Relaxed structures from a DFT study of CH3CCH adsorbed on Ni-terminated δ-Ni2Si(100) (axes b < a < c)

They can include metastable forms and reference structures, such as a clean host or a free molecule. Learned potentials proposed many of the starting structures, and made any amorphous part.

A slab (C3H4Ni48Si24), relaxed in rev-vdW-DF2 with the first 32 atoms held:
79
Lattice="10.2355 0 0 -0.551 10.2207 0 0 0 22.5" pbc="T T F"
Ni 0.311 1.679 6
Ni 7.85 4.234 6
Ni 5.154 6.789 6
Ni 2.457 9.344 6
Ni 4.737 0.949 6.646
Ni 2.041 3.504 6.646
Ni 9.58 6.059 6.646
Ni 6.883 8.614 6.646
Si 9.008 0.055 6.872
Si 6.311 2.61 6.872
Si 3.615 5.165 6.872
Si 0.918 7.72 6.872
Si 2.542 1.332 7.232
Si -0.155 3.887 7.232
Si 7.384 6.443 7.232
Si 4.687 8.998 7.232
Ni 8.507 2.226 7.459
Ni 5.81 4.782 7.459
Ni 3.114 7.337 7.459
Ni 0.417 9.892 7.459
Ni 6.777 0.401 8.104
Ni 4.081 2.956 8.104
Ni 1.384 5.511 8.104
Ni 8.923 8.067 8.104
Ni 0.762 2.154 8.508
Ni 8.3 4.709 8.508
Ni 5.604 7.264 8.508
Ni 2.907 9.819 8.508
Ni 9.268 0.329 9.154
Ni 6.571 2.884 9.154
Ni 3.874 5.439 9.154
Ni 1.178 7.994 9.154
Si 4.995 1.221 9.346
Si 7.141 8.886 9.345
Si 2.31 3.781 9.36
Si 9.842 6.343 9.362
Si 8.739 2.472 9.782
Si 6.037 5.024 9.781
Si 3.343 7.579 9.79
Si 0.646 10.131 9.782
Ni 2.771 1.578 9.937
Ni 0.096 4.152 9.916
Ni 7.617 6.685 9.937
Ni 4.922 9.246 9.929
Ni 7.196 0.844 10.534
Ni 4.515 3.369 10.523
Ni 9.313 8.522 10.525
Ni 1.846 5.999 10.637
Ni 0.355 1.736 11.036
Ni 7.908 4.283 11.036
Ni 5.156 6.819 11.046
Ni 2.486 9.35 11.043
Ni 4.703 0.912 11.574
Ni 2.019 3.51 11.598
Ni 9.59 6.036 11.601
Ni 6.85 8.579 11.571
Ni 8.472 2.191 12.21
Si -0.199 3.838 12.224
Ni 5.782 4.727 12.177
Ni 0.367 9.86 12.182
Si 2.513 1.301 12.259
Si 6.241 2.52 12.26
Si 3.533 5.104 12.326
Si 7.355 6.412 12.259
Si 0.853 7.636 12.331
Si 4.714 9.023 12.269
Si 8.373 10.203 12.257
Ni 3.169 7.398 12.354
Ni 6.754 0.375 12.916
Ni 4.051 2.901 12.876
Ni 8.865 8.036 12.879
Ni 1.25 5.353 13.075
C 1.904 7.075 13.924
C 2.945 6.127 13.962
H 1.659 7.676 14.809
H 4.626 5.221 15.003
C 3.767 5.877 15.205
H 4.148 6.831 15.605
H 3.147 5.4 15.98

A slab (C3H4Ni48Si24), relaxed in rev-vdW-DF2 with the first 32 atoms held:
79
Lattice="10.2355 0 0 -0.551 10.2207 0 0 0 22.5" pbc="T T F"
Ni 0.311 1.679 6
Ni 7.85 4.234 6
Ni 5.154 6.789 6
Ni 2.457 9.344 6
Ni 4.737 0.949 6.646
Ni 2.041 3.504 6.646
Ni 9.58 6.059 6.646
Ni 6.883 8.614 6.646
Si 9.008 0.055 6.872
Si 6.311 2.61 6.872
Si 3.615 5.165 6.872
Si 0.918 7.72 6.872
Si 2.542 1.332 7.232
Si -0.155 3.887 7.232
Si 7.384 6.443 7.232
Si 4.687 8.998 7.232
Ni 8.507 2.226 7.459
Ni 5.81 4.782 7.459
Ni 3.114 7.337 7.459
Ni 0.417 9.892 7.459
Ni 6.777 0.401 8.104
Ni 4.081 2.956 8.104
Ni 1.384 5.511 8.104
Ni 8.923 8.067 8.104
Ni 0.762 2.154 8.508
Ni 8.3 4.709 8.508
Ni 5.604 7.264 8.508
Ni 2.907 9.819 8.508
Ni 9.268 0.329 9.154
Ni 6.571 2.884 9.154
Ni 3.874 5.439 9.154
Ni 1.178 7.994 9.154
Si 7.143 8.889 9.339
Si 5 1.226 9.368
Si 2.304 3.782 9.37
Si 9.842 6.336 9.367
Si 8.73 2.46 9.782
Si 6.048 5.025 9.773
Si 3.344 7.588 9.773
Si 0.638 10.127 9.782
Ni 2.772 1.589 9.915
Ni 0.089 4.131 9.915
Ni 7.624 6.691 9.944
Ni 4.922 9.25 9.945
Ni 7.192 0.852 10.547
Ni 9.351 8.505 10.547
Ni 4.492 3.421 10.551
Ni 1.826 5.948 10.551
Ni 7.921 4.273 11.009
Ni 2.492 9.416 11.009
Ni 0.302 1.669 11.063
Ni 5.174 6.811 11.081
Ni 4.706 0.948 11.613
Ni 1.962 3.421 11.622
Ni 9.581 6.028 11.612
Ni 6.865 8.595 11.561
Si 3.657 5.21 12.101
Si 2.525 1.248 12.211
Si 9.998 3.866 12.211
Ni 5.864 4.704 12.191
Ni 3.033 7.385 12.192
Ni 8.444 2.206 12.252
Si 6.206 2.489 12.344
Si 7.365 6.437 12.272
Si 0.803 7.609 12.342
Si 4.683 8.978 12.272
Ni 0.4 9.828 12.252
Si 8.401 10.216 12.257
Ni 6.76 0.329 12.921
Ni 8.852 8.045 12.921
Ni 3.955 2.967 12.951
Ni 1.399 5.386 12.95
C 2.187 3.659 13.717
C 3.141 4.664 13.943
H 1.651 3.094 14.488
H 4.475 5.926 15.076
C 3.657 5.211 15.247
H 2.856 5.731 15.795
H 4.035 4.398 15.887

A slab (C3H4Ni48Si24), relaxed in rev-vdW-DF2 with the first 32 atoms held:
79
Lattice="10.2355 0 0 -0.551 10.2207 0 0 0 22.5" pbc="T T F"
Ni 0.311 1.679 6
Ni 7.85 4.234 6
Ni 5.154 6.789 6
Ni 2.457 9.344 6
Ni 4.737 0.949 6.646
Ni 2.041 3.504 6.646
Ni 9.58 6.059 6.646
Ni 6.883 8.614 6.646
Si 9.008 0.055 6.872
Si 6.311 2.61 6.872
Si 3.615 5.165 6.872
Si 0.918 7.72 6.872
Si 2.542 1.332 7.232
Si -0.155 3.887 7.232
Si 7.384 6.443 7.232
Si 4.687 8.998 7.232
Ni 8.507 2.226 7.459
Ni 5.81 4.782 7.459
Ni 3.114 7.337 7.459
Ni 0.417 9.892 7.459
Ni 6.777 0.401 8.104
Ni 4.081 2.956 8.104
Ni 1.384 5.511 8.104
Ni 8.923 8.067 8.104
Ni 0.762 2.154 8.508
Ni 8.3 4.709 8.508
Ni 5.604 7.264 8.508
Ni 2.907 9.819 8.508
Ni 9.268 0.329 9.154
Ni 6.571 2.884 9.154
Ni 3.874 5.439 9.154
Ni 1.178 7.994 9.154
Si 4.98 1.197 9.153
Si 2.296 3.785 9.394
Si 9.841 6.337 9.35
Si 7.141 8.883 9.402
Si 8.755 2.47 9.776
Si 6.03 5.044 9.786
Si 3.338 7.561 9.788
Si 0.633 10.128 9.794
Ni 2.774 1.587 9.885
Ni 0.079 4.14 9.93
Ni 7.625 6.692 9.929
Ni 4.919 9.235 9.937
Ni 1.79 5.926 10.535
Ni 9.315 8.516 10.546
Ni 7.273 0.807 10.56
Ni 4.455 3.449 10.592
Ni 0.387 1.749 11.026
Ni 7.914 4.313 11.036
Ni 5.219 6.868 11.061
Ni 2.473 9.355 11.069
Ni 4.769 0.958 11.303
Ni 9.579 6.068 11.584
Ni 2.09 3.412 11.662
Ni 6.772 8.667 11.67
Si 6.367 2.661 11.825
Si 2.585 1.224 12.2
Ni 8.553 2.223 12.219
Ni 5.782 4.792 12.233
Ni 3.094 7.235 12.182
Ni 0.34 9.887 12.221
Si -0.126 3.898 12.26
Si 3.557 5.002 12.34
Si 7.372 6.472 12.258
Si 0.872 7.68 12.29
Si 4.528 9.044 12.319
Si 8.317 10.214 12.344
Ni 6.604 0.647 12.946
Ni 1.367 5.48 12.908
Ni 8.888 8.049 12.906
Ni 4.315 2.488 13.027
C 4.906 1.017 14.12
C 4.636 9.875 14.056
H 5.641 8.227 15.048
H 4.923 1.494 15.123
C 4.918 9.026 15.274
H 3.988 8.541 15.614
H 5.315 9.631 16.104

A slab (C3H4Ni48Si24), relaxed in rev-vdW-DF2 with the first 32 atoms held:
79
Lattice="10.2355 0 0 -0.551 10.2207 0 0 0 22.5" pbc="T T F"
Ni 0.311 1.679 6
Ni 7.85 4.234 6
Ni 5.154 6.789 6
Ni 2.457 9.344 6
Ni 4.737 0.949 6.646
Ni 2.041 3.504 6.646
Ni 9.58 6.059 6.646
Ni 6.883 8.614 6.646
Si 9.008 0.055 6.872
Si 6.311 2.61 6.872
Si 3.615 5.165 6.872
Si 0.918 7.72 6.872
Si 2.542 1.332 7.232
Si -0.155 3.887 7.232
Si 7.384 6.443 7.232
Si 4.687 8.998 7.232
Ni 8.507 2.226 7.459
Ni 5.81 4.782 7.459
Ni 3.114 7.337 7.459
Ni 0.417 9.892 7.459
Ni 6.777 0.401 8.104
Ni 4.081 2.956 8.104
Ni 1.384 5.511 8.104
Ni 8.923 8.067 8.104
Ni 0.762 2.154 8.508
Ni 8.3 4.709 8.508
Ni 5.604 7.264 8.508
Ni 2.907 9.819 8.508
Ni 9.268 0.329 9.154
Ni 6.571 2.884 9.154
Ni 3.874 5.439 9.154
Ni 1.178 7.994 9.154
Si 4.999 1.213 9.307
Si 9.831 6.341 9.348
Si 7.147 8.881 9.341
Si 2.302 3.779 9.422
Si 8.754 2.467 9.797
Si 6.049 5.029 9.76
Si 3.34 7.595 9.758
Si 0.638 10.141 9.778
Ni 2.794 1.603 9.924
Ni 0.085 4.138 9.92
Ni 7.616 6.684 9.942
Ni 4.929 9.242 9.931
Ni 7.232 0.828 10.527
Ni 9.34 8.51 10.544
Ni 4.517 3.426 10.56
Ni 1.755 5.983 10.559
Ni 5.189 6.807 11.045
Ni 2.489 9.45 10.98
Ni 0.437 1.752 11.06
Ni 7.783 4.24 11.102
Ni 4.772 0.904 11.529
Ni 9.527 5.998 11.58
Ni 6.861 8.575 11.569
Ni 2.153 3.465 11.756
Si 3.608 5.295 11.905
Ni 3.018 7.431 12.148
Si 2.591 1.216 12.245
Ni 8.554 2.148 12.224
Si 6.335 2.502 12.155
Si -0.17 3.852 12.194
Ni 0.394 9.843 12.224
Si 7.326 6.385 12.264
Si 0.775 7.614 12.297
Si 4.697 8.975 12.273
Si 8.394 10.16 12.283
Ni 5.711 4.697 12.414
Ni 6.762 0.348 12.907
Ni 1.377 5.462 12.925
Ni 8.839 7.994 12.915
Ni 4.171 2.699 13.013
C 2.905 4.165 13.666
C 4.281 4.522 13.762
H 4.66 4.92 14.717
H 1.216 5.13 14.76
C 1.985 4.286 14.857
H 1.387 3.377 15.013
H 2.548 4.545 15.768

A slab (C3H4Ni48Si24), relaxed in rev-vdW-DF2 with the first 32 atoms held:
79
Lattice="10.2355 0 0 -0.551 10.2207 0 0 0 22.5" pbc="T T F"
Ni 0.311 1.679 6
Ni 7.85 4.234 6
Ni 5.154 6.789 6
Ni 2.457 9.344 6
Ni 4.737 0.949 6.646
Ni 2.041 3.504 6.646
Ni 9.58 6.059 6.646
Ni 6.883 8.614 6.646
Si 9.008 0.055 6.872
Si 6.311 2.61 6.872
Si 3.615 5.165 6.872
Si 0.918 7.72 6.872
Si 2.542 1.332 7.232
Si -0.155 3.887 7.232
Si 7.384 6.443 7.232
Si 4.687 8.998 7.232
Ni 8.507 2.226 7.459
Ni 5.81 4.782 7.459
Ni 3.114 7.337 7.459
Ni 0.417 9.892 7.459
Ni 6.777 0.401 8.104
Ni 4.081 2.956 8.104
Ni 1.384 5.511 8.104
Ni 8.923 8.067 8.104
Ni 0.762 2.154 8.508
Ni 8.3 4.709 8.508
Ni 5.604 7.264 8.508
Ni 2.907 9.819 8.508
Ni 9.268 0.329 9.154
Ni 6.571 2.884 9.154
Ni 3.874 5.439 9.154
Ni 1.178 7.994 9.154
Si 2.288 3.759 9.271
Si 9.829 6.337 9.339
Si 4.999 1.211 9.392
Si 7.138 8.895 9.36
Si 3.362 7.601 9.733
Si 8.728 2.468 9.79
Si 6.06 5.028 9.774
Si 0.653 10.132 9.806
Ni 2.768 1.571 9.948
Ni 0.084 4.145 9.905
Ni 7.625 6.701 9.944
Ni 4.921 9.253 9.971
Ni 7.191 0.846 10.544
Ni 4.567 3.335 10.527
Ni 1.805 6.029 10.544
Ni 9.336 8.523 10.535
Ni 7.935 4.306 11.015
Ni 5.171 6.852 11.046
Ni 0.315 1.726 11.069
Ni 2.509 9.237 11.121
Ni 1.988 3.53 11.48
Ni 9.612 6.041 11.588
Ni 6.868 8.599 11.594
Ni 4.628 0.945 11.655
Si 3.654 5.16 11.747
Ni 8.416 2.23 12.226
Ni 5.851 4.749 12.195
Si 0.88 7.661 12.208
Ni 0.387 9.878 12.223
Si 8.935 0.015 12.287
Si 2.47 1.369 12.273
Si 6.152 2.511 12.316
Si -0.194 3.869 12.251
Si 7.405 6.444 12.279
Si 4.651 8.955 12.298
Ni 3.111 7.184 12.528
Ni 6.718 0.352 12.902
Ni 3.878 3.197 12.935
Ni 8.913 8.049 12.9
Ni 1.384 5.417 12.975
C 3.007 4.552 14.053
C 2.987 5.942 14.083
H 2.831 3.99 14.991
H 2.519 7.673 15.325
C 3.096 6.739 15.36
H 4.152 7.003 15.539
H 2.75 6.138 16.22
